Relaxed point defects in Ta3Si (P42/n)

Each is one defect in a periodic cell, named by the atoms that it adds and removes. Nearby atoms may have rearranged, and its site needn't be the most stable one. Unless it was free, the lattice is the bulk crystal's, which may come from another functional.

Hf in place of one Si atom (HfSi15Ta48), relaxed in r2SCAN:
64
Lattice="0 0 10.3873 0 -10.1682 -5.1936 10.1682 0 5.1936" pbc="T T T"
Ta 2.777 -9.135 -2.728
Hf 0.518 -7.729 -2.516
Ta 5.459 -9.548 -1.228
Si 2.851 -9.715 -0.156
Si 2.223 -5.545 -0.17
Ta 4.028 -7.43 0.107
Ta 1.053 -7.827 0.218
Ta 0.383 -4.44 1.245
Ta 3.399 -3.557 1.153
Ta 1.665 -1.522 1.158
Ta 9.532 -9.848 1.36
Ta 6.561 -8.536 1.45
Ta 8.5 -6.729 1.415
Ta 5.694 -5.449 1.368
Si 5.514 -2.833 2.443
Ta 2.74 -9.11 2.471
Ta 2.363 -6.136 2.47
Si 0.428 -7.939 2.733
Ta 7.752 -4.014 2.723
Si 4.628 -7.313 2.76
Ta 4.454 -4.711 3.828
Ta 1.512 -3.415 3.767
Ta 3.551 -1.679 3.757
Ta 0.657 -0.415 3.833
Ta 5.448 -9.54 3.967
Ta 9.782 -5.55 3.983
Ta 8.471 -8.706 4.051
Ta 6.764 -6.608 4.063
Si 2.851 -9.73 5.022
Si 2.233 -5.545 5.025
Ta 6.132 -2.721 5.062
Ta 9.11 -2.357 5.081
Ta 1.084 -7.842 5.159
Ta 4.025 -7.451 5.323
Si 7.896 -4.608 5.367
Si 7.319 -0.466 5.35
Ta 3.414 -3.561 6.331
Ta 1.664 -1.525 6.345
Ta 4.708 -0.652 6.421
Ta 0.348 -4.538 6.466
Ta 9.522 -9.831 6.571
Ta 6.631 -8.515 6.642
Ta 8.646 -6.734 6.639
Ta 5.739 -5.46 6.572
Ta 2.541 -6.033 7.643
Si 5.545 -2.853 7.628
Si 9.706 -2.254 7.645
Si 4.685 -7.351 7.945
Ta 7.805 -4.024 7.931
Ta 7.435 -1.064 7.919
Ta 1.569 -3.394 8.948
Ta 3.574 -1.673 8.924
Ta 4.481 -4.697 9.041
Ta 0.64 -0.395 9.012
Ta 8.488 -8.666 9.236
Ta 6.772 -6.606 9.248
Ta 9.774 -5.721 9.159
Ta 6.131 -2.727 10.271
Ta 9.111 -2.347 10.279
Si 7.917 -4.597 10.542
Si 7.305 -0.476 10.551
Ta 4.71 -0.626 11.619
Si 9.717 -2.289 12.845
Ta 7.449 -1.069 13.106
